Relaxed structures from a DFT study of gaseous Ni(PF3)2; name: bis(trifluorophosphine)nickel

They can include metastable forms and fragments. An ion may have rearranged or come apart. Learned potentials proposed many of the starting structures.

The neutral form of Ni(PF3)2 (6 F, 1 Ni and 2 P atoms, singlet), relaxed in ωB97X-D3(BJ):
9
pbc="F F F"
Ni -0.893 0.592 -0.013
F 0.514 -0.787 -2.38
P 0.219 0.612 -1.738
F -0.123 1.373 -3.071
F 1.696 1.112 -1.595
F 0.912 -0.202 2.346
P -0.514 -0.415 1.734
F -1.324 -0.307 3.078
F -0.489 -1.978 1.639

The cation of Ni(PF3)2 (6 F, 1 Ni and 2 P atoms, charge +1, doublet), relaxed in ωB97X-D3(BJ):
9
pbc="F F F"
Ni 0.011 -0.013 -0.006
F 1.396 2.692 -1.134
P 1.658 1.532 -0.166
F 3.026 1.018 -0.633
F 2.01 2.263 1.136
F -1.263 -2.905 0.737
P -1.654 -1.537 0.163
F -2.836 -1.133 1.054
F -2.348 -1.918 -1.15

The anion of Ni(PF3)2 (6 F, 1 Ni and 2 P atoms, charge -1, doublet), relaxed in ωB97X-D3(BJ):
9
pbc="F F F"
Ni -0.965 0.686 -0.006
F 0.474 -0.823 -2.327
P 0.183 0.598 -1.651
F -0.041 1.312 -3.079
F 1.705 1.079 -1.552
F 0.917 -0.165 2.329
P -0.518 -0.36 1.648
F -1.277 -0.37 3.071
F -0.477 -1.957 1.568
